Relaxed structures: P4/mbm Mo3B2(100) on C2/c BiO2(11-1)

5 cells of Mo3B2(100) on 2 of BiO2(11-1), with [01-1] along [1-10]; the film is strained by −1.2% and −4.2% in the plane and +2.0% along its normal. The learned potential PET-MAD placed the film on the substrate, for up to three pairs of terminations. DFT then relaxed up to 6 Å on each side of the interface, with the rest of the substrate held and the rest of the film rigid, and the same atoms of each slab alone.

The interface (40 B, 40 Bi, 60 Mo and 80 O atoms), relaxed in r2SCAN+rVV10:
220
Lattice="6.6965 0 0 0.5475 13.3417 0 0 0 46.08" pbc="T T F"
O 3.958 3.484 7.032
O 0.883 10.155 7.032
Bi 6.08 3.845 7.219
Bi 3.005 10.516 7.219
O 6.036 5.941 7.429
O 2.962 12.612 7.429
O 1.191 3.727 8.785
O 4.813 10.397 8.785
O 3.41 5.747 8.889
O 7.032 12.418 8.889
Bi 3.251 3.611 8.95
Bi 6.873 10.282 8.95
Bi 1.599 0.109 9.101
Bi 5.221 6.78 9.101
O 5.392 3.583 9.211
O 2.317 10.254 9.211
O 3.152 1.493 9.306
O 6.774 8.164 9.306
O 0.214 1.305 10.067
O 3.836 7.976 10.067
Bi 0.166 3.35 10.82
O 5.926 5.838 10.77
Bi 3.788 10.021 10.82
O 2.852 12.509 10.77
Bi 5.12 0.085 10.897
Bi 2.046 6.756 10.897
O 2.899 4.09 11.006
O 6.521 10.761 11.006
O 5.043 2.141 11.621
O 1.968 8.812 11.621
O 1.921 1.859 12.398
O 5.543 8.529 12.398
O 3.353 6.521 12.655
O 6.975 13.192 12.655
Bi 3.62 3.129 12.769
Bi 5.431 6.465 12.769
Bi 0.545 9.8 12.769
Bi 2.356 13.135 12.769
O 0.812 6.409 12.884
O 4.434 13.079 12.884
O 5.322 4.383 13.126
O 2.248 11.054 13.126
O 2.2 4.149 13.899
O 5.822 10.82 13.899
O 4.249 2.13 14.523
O 1.175 8.8 14.523
Bi 2.146 6.215 14.601
Bi 5.768 12.886 14.601
Bi 0.39 2.961 14.705
Bi 4.012 9.632 14.705
O 1.361 0.376 14.784
O 4.983 7.047 14.784
O 0.335 5.027 15.407
O 3.957 11.698 15.407
O 3.91 4.793 16.18
O 0.835 11.464 16.18
O 1.724 2.768 16.423
O 5.346 9.439 16.423
Bi 3.801 2.712 16.537
Bi 5.612 6.047 16.537
Bi 0.727 9.383 16.537
Bi 2.537 12.718 16.537
O 5.878 2.655 16.652
O 2.804 9.326 16.652
O 3.692 0.63 16.894
O 0.618 7.301 16.894
O 0.571 0.396 17.667
O 4.192 7.067 17.667
O 6.242 5.047 18.291
O 3.167 11.718 18.291
Bi 0.516 2.462 18.369
Bi 4.138 9.133 18.369
Bi 2.382 5.879 18.473
Bi 6.004 12.55 18.473
O 3.353 3.294 18.551
O 6.975 9.965 18.551
O 5.402 1.274 19.175
O 2.327 7.945 19.175
O 2.28 1.04 19.948
O 5.902 7.711 19.948
O 3.716 5.686 20.191
O 0.641 12.357 20.191
Bi 4.028 2.317 20.304
Bi 5.804 5.684 20.276
Bi 2.757 12.319 20.305
Bi 0.898 8.991 20.378
O 4.808 12.493 20.432
O 1.18 5.639 20.506
O 5.699 3.61 20.669
O 3.011 10.315 20.807
O 2.605 3.344 21.466
O 5.962 10.234 21.708
O 4.758 1.431 22.104
Bi 2.622 5.448 22.127
Bi 4.281 9.022 22.074
Bi 6.231 12.284 22.072
Bi 0.917 2.251 22.333
O 5.366 6.265 22.284
O 1.944 12.694 22.32
O 1.99 7.961 22.7
O 0.76 4.201 23.255
O 2.347 1.586 23.828
O 4.326 4.118 23.758
O 3.856 10.273 23.797
Bi 4.374 2.039 24.111
Bi 5.935 5.43 24.083
O 6.604 0.818 24.436
O 6.082 8.462 24.382
O 0.556 10.978 24.351
Bi 2.041 12.771 24.422
Bi 1.512 8.846 24.465
Bi 5.369 10.226 25.275
O 1.431 6.613 26.001
O 4.226 0.025 26.338
Bi 0.58 2.397 26.388
O 2.956 10.745 26.618
O 3.881 3.52 27.182
O 5.438 6.253 27.204
O 6.898 8.834 27.241
Mo 0.654 6.849 27.536
O 1.811 12.902 27.51
Mo 4.419 1.632 27.606
Mo 3.697 12.552 27.604
Mo 5.638 4.316 27.839
Mo 1.937 9.746 27.763
B 0.787 3.353 28.738
B 3.691 8.749 28.708
B 6.002 0.78 28.766
B 2.303 6.013 28.799
B 5.217 11.336 28.781
Mo 1.643 1.173 28.891
Mo 3.098 3.884 29.006
Mo 4.521 6.643 29.006
Mo 5.966 9.267 29.044
Mo 0.797 11.929 28.988
Mo 0.437 5.271 29.924
Mo 1.885 7.923 29.927
Mo 4.719 13.302 29.892
Mo 5.612 2.611 29.989
Mo 3.312 10.622 29.97
B 4.87 4.728 30.227
B 6.344 7.379 30.245
B 1.089 10.052 30.234
B 3.38 2.037 30.279
B 2.535 12.701 30.358
Mo 6.655 0.4 30.959
Mo 1.383 3.057 30.97
Mo 2.865 5.729 30.998
Mo 4.318 8.419 30.976
Mo 5.771 11.085 31
B 4.612 1.423 31.689
B 6.075 4.108 31.698
B 0.832 6.764 31.675
B 2.283 9.431 31.676
B 3.742 12.111 31.697
Mo 5.316 6.2 32.027
Mo 6.768 8.867 32.041
Mo 2.401 0.867 32.054
Mo 3.854 3.539 32.053
Mo 1.509 11.535 32.07
Mo 6.49 2.191 33.006
Mo 1.241 4.86 33
Mo 2.699 7.53 33.004
Mo 4.149 10.201 33.006
Mo 5.592 12.876 32.991
B 0.559 0.09 33.37
B 2.01 2.76 33.369
B 3.466 5.428 33.368
B 4.92 8.093 33.367
B 6.359 10.76 33.371
Mo 4.048 1.731 34.057
Mo 5.497 4.399 34.057
Mo 6.945 7.068 34.057
Mo 1.698 9.736 34.057
Mo 3.146 12.404 34.057
B 6.072 0.703 34.744
B 0.825 3.371 34.744
B 2.274 6.04 34.744
B 3.722 8.708 34.744
B 5.171 11.376 34.744
Mo 1.613 1.258 35.096
Mo 3.061 3.927 35.096
Mo 4.51 6.595 35.096
Mo 5.959 9.263 35.096
Mo 0.711 11.932 35.096
Mo 5.647 2.617 36.023
Mo 0.399 5.285 36.023
Mo 1.848 7.954 36.023
Mo 3.296 10.622 36.023
Mo 4.745 13.29 36.023
B 3.425 2.052 36.509
B 4.874 4.721 36.509
B 6.323 7.389 36.509
B 1.075 10.057 36.509
B 2.524 12.726 36.509
Mo 6.653 0.41 37.082
Mo 1.405 3.079 37.082
Mo 2.854 5.747 37.082
Mo 4.303 8.416 37.082
Mo 5.752 11.084 37.082
B 4.639 1.433 37.803
B 6.088 4.101 37.803
B 0.841 6.77 37.803
B 2.289 9.438 37.803
B 3.738 12.106 37.803
Mo 2.437 0.853 38.266
Mo 3.885 3.521 38.266
Mo 5.334 6.189 38.266
Mo 6.783 8.858 38.266
Mo 1.535 11.526 38.266
Mo 6.521 2.195 38.976
Mo 1.274 4.863 38.976
Mo 2.722 7.532 38.976
Mo 4.171 10.2 38.976
Mo 5.62 12.868 38.976
B 0.501 0.135 39.268
B 1.949 2.803 39.268
B 3.398 5.471 39.268
B 4.847 8.14 39.268
B 6.296 10.808 39.268

The strained slab of P4/mbm Mo3B2(100) alone (40 B and 60 Mo atoms), relaxed in r2SCAN+rVV10:
100
Lattice="6.6965 0 0 0.5475 13.3417 0 0 0 25.6" pbc="T T F"
Mo 4.186 1.651 7.13
Mo 5.635 4.32 7.13
Mo 0.387 6.988 7.13
Mo 1.836 9.656 7.13
Mo 3.285 12.325 7.13
B 6.086 0.704 7.882
B 0.838 3.372 7.882
B 2.287 6.04 7.882
B 3.736 8.709 7.882
B 5.185 11.377 7.882
Mo 1.674 1.251 8.206
Mo 3.123 3.919 8.206
Mo 4.572 6.588 8.206
Mo 6.021 9.256 8.206
Mo 0.773 11.924 8.206
Mo 5.705 2.606 9.078
Mo 0.458 5.274 9.078
Mo 1.907 7.943 9.078
Mo 3.355 10.611 9.078
Mo 4.804 13.279 9.078
B 3.484 2.039 9.436
B 4.932 4.708 9.436
B 6.381 7.376 9.436
B 1.134 10.044 9.436
B 2.582 12.713 9.436
Mo 0.016 0.391 10.142
Mo 1.465 3.06 10.142
Mo 2.914 5.728 10.142
Mo 4.362 8.396 10.142
Mo 5.811 11.065 10.142
B 4.69 1.414 10.853
B 6.139 4.082 10.853
B 0.891 6.75 10.853
B 2.34 9.419 10.853
B 3.788 12.087 10.853
Mo 2.473 0.852 11.206
Mo 3.922 3.52 11.206
Mo 5.371 6.189 11.206
Mo 6.82 8.857 11.206
Mo 1.572 11.525 11.206
Mo 6.543 2.183 12.163
Mo 1.295 4.851 12.163
Mo 2.744 7.519 12.163
Mo 4.193 10.188 12.163
Mo 5.642 12.856 12.163
B 0.618 0.079 12.529
B 2.067 2.747 12.529
B 3.515 5.415 12.529
B 4.964 8.084 12.529
B 6.413 10.752 12.529
Mo 4.094 1.724 13.218
Mo 5.543 4.393 13.218
Mo 0.295 7.061 13.218
Mo 1.744 9.729 13.218
Mo 3.193 12.398 13.218
B 6.119 0.696 13.904
B 0.871 3.364 13.904
B 2.32 6.033 13.904
B 3.769 8.701 13.904
B 5.218 11.369 13.904
Mo 1.659 1.252 14.257
Mo 3.108 3.92 14.257
Mo 4.557 6.588 14.257
Mo 6.005 9.257 14.257
Mo 0.758 11.925 14.257
Mo 5.693 2.61 15.184
Mo 0.445 5.279 15.184
Mo 1.894 7.947 15.184
Mo 3.343 10.615 15.184
Mo 4.792 13.284 15.184
B 3.472 2.046 15.67
B 4.921 4.714 15.67
B 6.37 7.382 15.67
B 1.122 10.051 15.67
B 2.571 12.719 15.67
Mo 6.699 0.404 16.242
Mo 1.452 3.072 16.242
Mo 2.901 5.74 16.242
Mo 4.349 8.409 16.242
Mo 5.798 11.077 16.242
B 4.686 1.426 16.963
B 6.135 4.095 16.963
B 0.887 6.763 16.963
B 2.336 9.431 16.963
B 3.785 12.1 16.963
Mo 2.483 0.846 17.426
Mo 3.932 3.514 17.426
Mo 5.381 6.182 17.426
Mo 6.83 8.851 17.426
Mo 1.582 11.519 17.426
Mo 6.568 2.188 18.136
Mo 1.32 4.856 18.136
Mo 2.769 7.525 18.136
Mo 4.218 10.193 18.136
Mo 5.666 12.861 18.136
B 0.547 0.128 18.429
B 1.996 2.796 18.429
B 3.445 5.465 18.429
B 4.894 8.133 18.429
B 6.342 10.801 18.429

The interface (40 B, 40 Bi, 60 Mo and 80 O atoms), relaxed in r2SCAN+rVV10:
220
Lattice="6.6965 0 0 0.5475 13.3417 0 0 0 44.8" pbc="T T F"
O 3.958 3.484 6.503
O 0.883 10.155 6.503
Bi 6.08 3.845 6.69
Bi 3.005 10.516 6.69
O 6.036 5.941 6.901
O 2.962 12.612 6.901
O 1.191 3.727 8.256
O 4.813 10.397 8.256
Bi 3.251 3.611 8.422
O 3.41 5.747 8.361
Bi 6.873 10.282 8.422
O 7.032 12.418 8.361
Bi 1.599 0.109 8.573
Bi 5.221 6.78 8.573
O 5.392 3.583 8.683
O 2.317 10.254 8.683
O 3.152 1.493 8.777
O 6.774 8.164 8.777
O 0.214 1.305 9.538
O 3.836 7.976 9.538
O 5.926 5.838 10.241
O 2.852 12.509 10.241
Bi 0.166 3.35 10.292
Bi 3.788 10.021 10.292
Bi 5.12 0.085 10.369
Bi 2.046 6.756 10.369
O 2.899 4.09 10.478
O 6.521 10.761 10.478
O 5.043 2.141 11.093
O 1.968 8.812 11.093
O 1.921 1.859 11.87
O 5.543 8.529 11.87
O 3.353 6.521 12.126
O 6.975 13.192 12.126
Bi 3.62 3.129 12.241
Bi 5.431 6.465 12.241
Bi 0.545 9.8 12.241
Bi 2.356 13.135 12.241
O 0.812 6.409 12.355
O 4.434 13.079 12.355
O 5.322 4.383 12.598
O 2.248 11.054 12.598
O 2.2 4.149 13.371
O 5.822 10.82 13.371
O 4.249 2.13 13.995
O 1.175 8.8 13.995
Bi 2.146 6.215 14.073
Bi 5.768 12.886 14.073
Bi 0.39 2.961 14.177
Bi 4.012 9.632 14.177
O 1.361 0.376 14.255
O 4.983 7.047 14.255
O 0.335 5.027 14.879
O 3.957 11.698 14.879
O 3.91 4.793 15.652
O 0.835 11.464 15.652
O 1.724 2.768 15.894
O 5.346 9.439 15.894
Bi 3.801 2.712 16.009
Bi 5.612 6.047 16.009
Bi 0.727 9.383 16.009
Bi 2.537 12.718 16.009
O 5.878 2.655 16.123
O 2.804 9.326 16.123
O 3.692 0.63 16.366
O 0.618 7.301 16.366
O 0.571 0.396 17.139
O 4.192 7.067 17.139
Bi 0.516 2.462 17.841
O 6.242 5.047 17.763
Bi 4.138 9.133 17.841
O 3.167 11.718 17.763
Bi 2.382 5.879 17.945
Bi 6.004 12.55 17.945
O 3.353 3.294 18.023
O 6.975 9.965 18.023
O 5.402 1.274 18.647
O 2.327 7.945 18.647
O 2.28 1.04 19.42
O 5.902 7.711 19.42
O 3.716 5.686 19.662
O 0.641 12.357 19.662
Bi 3.999 2.287 19.771
Bi 5.796 5.637 19.772
Bi 0.93 8.953 19.78
Bi 2.719 12.308 19.765
O 1.174 5.598 19.898
O 4.803 12.244 19.918
O 5.689 3.562 20.185
O 2.615 10.242 20.179
O 2.494 3.368 20.894
O 6.186 10.017 20.969
O 4.579 1.307 21.578
Bi 2.541 5.462 21.575
O 1.583 7.98 21.623
Bi 6.161 12.119 21.568
O 5.353 6.348 21.705
Bi 4.499 8.906 21.672
Bi 0.904 2.315 21.798
O 2.177 12.878 21.764
O 0.623 4.283 22.637
O 4.287 10.906 22.605
O 4.161 4.144 22.962
O 1.179 10.593 23.231
O 2.159 1.867 23.511
Bi 4.232 2.148 23.537
O 5.559 8.517 23.517
Bi 5.769 5.387 23.591
Bi 1.064 8.549 23.616
Bi 2.728 11.951 23.551
O 5.887 13.125 25.093
O 1.179 5.819 25.264
O 5.627 3.724 25.358
O 2.973 8.466 25.374
Bi 4.901 9.567 25.548
Bi 1.23 2.151 25.978
O 1.574 10.594 26.329
O 3.124 13.16 26.339
O 3.918 2.103 26.415
Mo 4.578 0.113 26.588
O 5.504 6.658 26.66
Mo 0.641 5.886 26.912
Mo 2.081 8.703 27.124
Mo 5.5 3.355 27.163
Mo 3.252 11.342 27.32
B 6.212 1.26 27.722
B 1.012 3.899 27.723
B 2.523 6.594 27.788
B 4.019 9.248 27.845
B 5.4 11.776 27.818
Mo 6.02 8.207 27.97
Mo 3.08 2.82 28.136
Mo 4.566 5.646 28.104
Mo 0.696 10.826 28.097
Mo 1.645 0.253 28.154
B 6.522 4.54 28.925
B 1.287 7.227 28.885
B 5.081 1.875 28.978
B 2.731 9.857 28.99
B 4.22 12.524 28.998
Mo 2.101 5.069 29.321
Mo 6.453 13.091 29.328
Mo 0.624 2.425 29.382
Mo 3.534 7.742 29.392
Mo 4.989 10.402 29.428
Mo 3.207 1.09 30.16
Mo 4.651 3.77 30.221
Mo 6.109 6.433 30.179
Mo 0.846 9.11 30.192
Mo 2.271 11.768 30.196
B 1.006 0.515 30.635
B 2.462 3.192 30.628
B 3.909 5.844 30.633
B 5.379 8.508 30.659
B 6.805 11.196 30.667
Mo 5.659 1.557 31.297
Mo 0.407 4.226 31.303
Mo 1.858 6.888 31.31
Mo 3.303 9.551 31.334
Mo 4.752 12.232 31.328
B 3.629 2.575 31.973
B 5.084 5.248 31.968
B 6.537 7.911 31.971
B 1.276 10.581 31.971
B 2.722 13.242 31.976
Mo 1.405 2.015 32.375
Mo 2.844 4.683 32.383
Mo 4.309 7.343 32.382
Mo 5.748 10.02 32.4
Mo 7.192 12.699 32.39
Mo 4.029 0.679 33.308
Mo 5.478 3.347 33.308
Mo 6.926 6.016 33.308
Mo 1.679 8.684 33.308
Mo 3.127 11.352 33.308
B 6.253 1.242 33.714
B 1.005 3.91 33.714
B 2.454 6.578 33.714
B 3.902 9.246 33.714
B 5.351 11.915 33.714
Mo 1.577 0.218 34.345
Mo 3.026 2.887 34.345
Mo 4.475 5.555 34.345
Mo 5.924 8.223 34.345
Mo 0.676 10.892 34.345
B 5.069 1.846 35.042
B 6.518 4.515 35.042
B 1.271 7.183 35.042
B 2.719 9.851 35.042
B 4.168 12.52 35.042
Mo 0.56 2.432 35.495
Mo 2.009 5.101 35.495
Mo 3.458 7.769 35.495
Mo 4.907 10.437 35.495
Mo 6.356 13.106 35.495
Mo 3.241 1.066 36.288
Mo 4.69 3.734 36.288
Mo 6.138 6.403 36.288
Mo 0.891 9.071 36.288
Mo 2.34 11.739 36.288
B 0.985 0.521 36.694
B 2.433 3.189 36.694
B 3.882 5.858 36.694
B 5.331 8.526 36.694
B 6.78 11.194 36.694
Mo 5.659 1.562 37.559
Mo 0.411 4.23 37.559
Mo 1.86 6.898 37.559
Mo 3.309 9.567 37.559
Mo 4.758 12.235 37.559
B 3.606 2.57 37.921
B 5.055 5.239 37.921
B 6.503 7.907 37.921
B 1.256 10.575 37.921
B 2.705 13.244 37.921
Mo 1.517 1.955 38.307
Mo 2.966 4.623 38.307
Mo 4.415 7.292 38.307
Mo 5.863 9.96 38.307
Mo 0.616 12.629 38.307

The strained slab of P4/mbm Mo3B2(100) alone (40 B and 60 Mo atoms), relaxed in r2SCAN+rVV10:
100
Lattice="6.6965 0 0 0.5475 13.3417 0 0 0 24" pbc="T T F"
Mo 3.97 0.627 6.544
Mo 5.419 3.295 6.544
Mo 6.867 5.963 6.544
Mo 1.62 8.632 6.544
Mo 3.068 11.3 6.544
B 6.104 1.22 6.903
B 0.857 3.889 6.903
B 2.305 6.557 6.903
B 3.754 9.226 6.903
B 5.203 11.894 6.903
Mo 1.442 0.225 7.234
Mo 2.891 2.893 7.234
Mo 4.34 5.561 7.234
Mo 5.789 8.23 7.234
Mo 0.541 10.898 7.234
B 4.943 1.831 8.147
B 6.391 4.5 8.147
B 1.144 7.168 8.147
B 2.593 9.836 8.147
B 4.041 12.505 8.147
Mo 0.517 2.374 8.566
Mo 1.966 5.043 8.566
Mo 3.414 7.711 8.566
Mo 4.863 10.379 8.566
Mo 6.312 13.048 8.566
Mo 3.049 1.085 9.329
Mo 4.498 3.753 9.329
Mo 5.947 6.422 9.329
Mo 0.699 9.09 9.329
Mo 2.148 11.758 9.329
B 0.867 0.495 9.816
B 2.316 3.163 9.816
B 3.765 5.832 9.816
B 5.214 8.5 9.816
B 6.663 11.168 9.816
Mo 5.514 1.531 10.475
Mo 0.267 4.2 10.475
Mo 1.715 6.868 10.475
Mo 3.164 9.536 10.475
Mo 4.613 12.205 10.475
B 3.493 2.552 11.126
B 4.941 5.221 11.126
B 6.39 7.889 11.126
B 1.143 10.557 11.126
B 2.591 13.226 11.127
Mo 1.264 1.991 11.571
Mo 2.712 4.659 11.571
Mo 4.161 7.327 11.571
Mo 5.61 9.996 11.571
Mo 7.059 12.664 11.571
Mo 3.897 0.655 12.467
Mo 5.345 3.323 12.467
Mo 6.794 5.991 12.467
Mo 1.547 8.66 12.467
Mo 2.995 11.328 12.467
B 6.121 1.217 12.873
B 0.873 3.885 12.873
B 2.322 6.554 12.873
B 3.771 9.222 12.873
B 5.219 11.89 12.873
Mo 1.445 0.194 13.504
Mo 2.894 2.862 13.504
Mo 4.343 5.531 13.504
Mo 5.792 8.199 13.504
Mo 0.544 10.867 13.504
B 4.938 1.822 14.201
B 6.386 4.49 14.201
B 1.139 7.159 14.201
B 2.587 9.827 14.201
B 4.036 12.495 14.201
Mo 0.428 2.408 14.654
Mo 1.877 5.076 14.654
Mo 3.326 7.744 14.654
Mo 4.775 10.413 14.654
Mo 6.223 13.081 14.654
Mo 3.109 1.042 15.448
Mo 4.558 3.71 15.448
Mo 6.007 6.378 15.448
Mo 0.759 9.047 15.448
Mo 2.208 11.715 15.448
B 0.853 0.497 15.853
B 2.302 3.165 15.853
B 3.75 5.833 15.853
B 5.199 8.502 15.853
B 6.648 11.17 15.853
Mo 5.527 1.537 16.719
Mo 0.279 4.206 16.719
Mo 1.728 6.874 16.719
Mo 3.177 9.542 16.719
Mo 4.626 12.211 16.719
B 3.474 2.546 17.081
B 4.923 5.214 17.081
B 6.372 7.883 17.081
B 1.124 10.551 17.081
B 2.573 13.219 17.081
Mo 1.385 1.931 17.467
Mo 2.834 4.599 17.467
Mo 4.283 7.267 17.467
Mo 5.731 9.936 17.467
Mo 7.18 12.604 17.467

The interface (40 B, 40 Bi, 60 Mo and 80 O atoms), relaxed in r2SCAN+rVV10:
220
Lattice="6.6965 0 0 0.5475 13.3417 0 0 0 44.8" pbc="T T F"
O 3.958 3.484 6.557
O 0.883 10.155 6.557
Bi 6.08 3.845 6.744
Bi 3.005 10.516 6.744
O 6.036 5.941 6.955
O 2.962 12.612 6.955
O 1.191 3.727 8.31
O 4.813 10.397 8.31
O 3.41 5.747 8.415
O 7.032 12.418 8.415
Bi 3.251 3.611 8.476
Bi 6.873 10.282 8.476
Bi 1.599 0.109 8.627
Bi 5.221 6.78 8.627
O 5.392 3.583 8.736
O 2.317 10.254 8.736
O 3.152 1.493 8.831
O 6.774 8.164 8.831
O 0.214 1.305 9.592
O 3.836 7.976 9.592
Bi 0.166 3.35 10.346
O 5.926 5.838 10.295
Bi 3.788 10.021 10.346
O 2.852 12.509 10.295
Bi 5.12 0.085 10.422
Bi 2.046 6.756 10.422
O 2.899 4.09 10.531
O 6.521 10.761 10.531
O 5.043 2.141 11.146
O 1.968 8.812 11.146
O 1.921 1.859 11.924
O 5.543 8.529 11.924
O 3.353 6.521 12.18
O 6.975 13.192 12.18
Bi 3.62 3.129 12.295
Bi 5.431 6.465 12.295
Bi 0.545 9.8 12.295
Bi 2.356 13.135 12.295
O 0.812 6.409 12.409
O 4.434 13.079 12.409
O 5.322 4.383 12.652
O 2.248 11.054 12.652
O 2.2 4.149 13.425
O 5.822 10.82 13.425
O 4.249 2.13 14.048
O 1.175 8.8 14.048
Bi 2.146 6.215 14.126
Bi 5.768 12.886 14.126
Bi 0.39 2.961 14.231
Bi 4.012 9.632 14.231
O 1.361 0.376 14.309
O 4.983 7.047 14.309
O 0.335 5.027 14.933
O 3.957 11.698 14.933
O 3.91 4.793 15.706
O 0.835 11.464 15.706
O 1.724 2.768 15.948
O 5.346 9.439 15.948
Bi 3.801 2.712 16.063
Bi 5.612 6.047 16.063
Bi 0.727 9.383 16.063
Bi 2.537 12.718 16.063
O 5.878 2.655 16.177
O 2.804 9.326 16.177
O 3.692 0.63 16.42
O 0.618 7.301 16.42
O 0.571 0.396 17.193
O 4.192 7.067 17.193
O 6.242 5.047 17.816
O 3.167 11.718 17.816
Bi 0.516 2.462 17.894
Bi 4.138 9.133 17.894
Bi 2.382 5.879 17.999
Bi 6.004 12.55 17.999
O 3.353 3.294 18.077
O 6.975 9.965 18.077
O 5.402 1.274 18.701
O 2.327 7.945 18.701
O 2.28 1.04 19.474
O 5.902 7.711 19.474
O 3.716 5.686 19.716
O 0.641 12.357 19.716
Bi 3.952 2.273 19.817
Bi 5.786 5.648 19.829
Bi 0.909 8.966 19.812
Bi 2.72 12.293 19.815
O 1.147 5.399 19.935
O 4.8 12.208 19.943
O 2.595 10.235 20.202
O 5.634 3.554 20.31
O 6.266 9.992 21.059
O 2.666 3.159 21.262
O 4.688 1.301 21.536
O 1.653 7.998 21.519
Bi 6.159 12.068 21.649
Bi 0.463 2.217 21.768
Bi 2.475 5.403 21.814
O 5.564 6.389 21.803
O 2.235 12.86 21.779
Bi 4.456 8.902 21.982
O 4.384 11.025 22.632
O 0.762 4.153 22.759
O 4.086 4.425 23.17
Bi 3.863 2.345 23.299
O 1.038 10.702 23.394
Bi 1.225 8.581 23.484
Bi 2.708 11.998 23.611
O 1.653 1.262 23.728
O 5.969 2.141 23.662
Bi 5.994 5.545 23.657
O 5.838 8.455 23.669
O 1.344 6.566 23.903
O 3.225 8.924 23.895
Bi 0.716 2.363 25.163
Bi 4.833 9.85 25.56
O 4.782 3.264 25.914
O 1.15 8.588 25.927
O 3.514 0.498 25.971
O 6.447 0.726 26.169
O 4.456 6.683 26.408
B 5.662 6.196 26.782
B 2.66 1.031 26.923
B 3.914 3.618 26.903
B 6.888 9.002 26.85
B 1.726 11.591 27.045
Mo 4.945 1.511 27.301
Mo 6.256 4.096 27.333
Mo 1.048 6.85 27.325
Mo 2.505 9.552 27.308
Mo 3.876 12.149 27.294
Mo 0.655 0.221 28.006
Mo 5.001 8.187 28.006
Mo 2.201 2.869 28.141
Mo 3.63 5.577 28.106
Mo 6.501 10.886 28.131
B 1.433 4.955 28.509
B 4.322 10.273 28.542
B 6.684 2.307 28.605
B 2.837 7.659 28.566
B 5.737 12.946 28.561
Mo 3.165 0.639 29.2
Mo 4.644 3.343 29.21
Mo 6.092 5.997 29.19
Mo 0.792 8.644 29.159
Mo 2.29 11.336 29.238
B 6.952 12.373 29.848
B 1.141 1.657 29.861
B 2.59 4.365 29.872
B 4.044 7.032 29.865
B 5.481 9.686 29.855
Mo 5.611 1.119 30.292
Mo 0.381 3.799 30.312
Mo 1.827 6.454 30.278
Mo 3.254 9.12 30.298
Mo 4.718 11.787 30.289
Mo 2.983 2.462 31.195
Mo 4.43 5.133 31.215
Mo 5.886 7.799 31.185
Mo 0.637 10.466 31.207
Mo 2.092 13.134 31.222
B 3.759 0.351 31.589
B 5.209 3.022 31.594
B 6.66 5.692 31.578
B 1.406 8.357 31.584
B 2.861 11.021 31.595
Mo 0.555 1.988 32.279
Mo 2.004 4.656 32.279
Mo 3.453 7.324 32.279
Mo 4.901 9.993 32.279
Mo 6.35 12.661 32.279
B 2.58 0.961 32.962
B 4.028 3.629 32.962
B 5.477 6.298 32.962
B 6.926 8.966 32.962
B 1.678 11.634 32.962
Mo 4.802 1.523 33.325
Mo 6.251 4.191 33.325
Mo 1.003 6.859 33.325
Mo 2.452 9.528 33.325
Mo 3.901 12.196 33.325
Mo 0.731 0.19 34.266
Mo 2.18 2.858 34.266
Mo 3.629 5.527 34.266
Mo 5.078 8.195 34.266
Mo 6.527 10.863 34.266
B 6.657 2.293 34.627
B 1.409 4.961 34.627
B 2.858 7.629 34.627
B 4.307 10.298 34.627
B 5.756 12.966 34.627
Mo 3.183 0.651 35.328
Mo 4.632 3.319 35.328
Mo 6.081 5.988 35.328
Mo 0.833 8.656 35.328
Mo 2.282 11.324 35.328
B 1.203 1.657 36.058
B 2.651 4.325 36.058
B 4.1 6.994 36.058
B 5.549 9.662 36.058
B 6.998 12.33 36.058
Mo 5.664 1.1 36.399
Mo 0.416 3.768 36.399
Mo 1.865 6.436 36.399
Mo 3.314 9.105 36.399
Mo 4.763 11.773 36.399
Mo 3.021 2.437 37.302
Mo 4.47 5.105 37.302
Mo 5.919 7.773 37.302
Mo 0.671 10.442 37.302
Mo 2.12 13.11 37.302
B 3.818 0.336 37.613
B 5.266 3.005 37.613
B 6.715 5.673 37.613
B 1.467 8.341 37.613
B 2.916 11.01 37.613
Mo 0.459 2.062 38.322
Mo 1.908 4.73 38.322
Mo 3.356 7.398 38.322
Mo 4.805 10.067 38.322
Mo 6.254 12.735 38.322
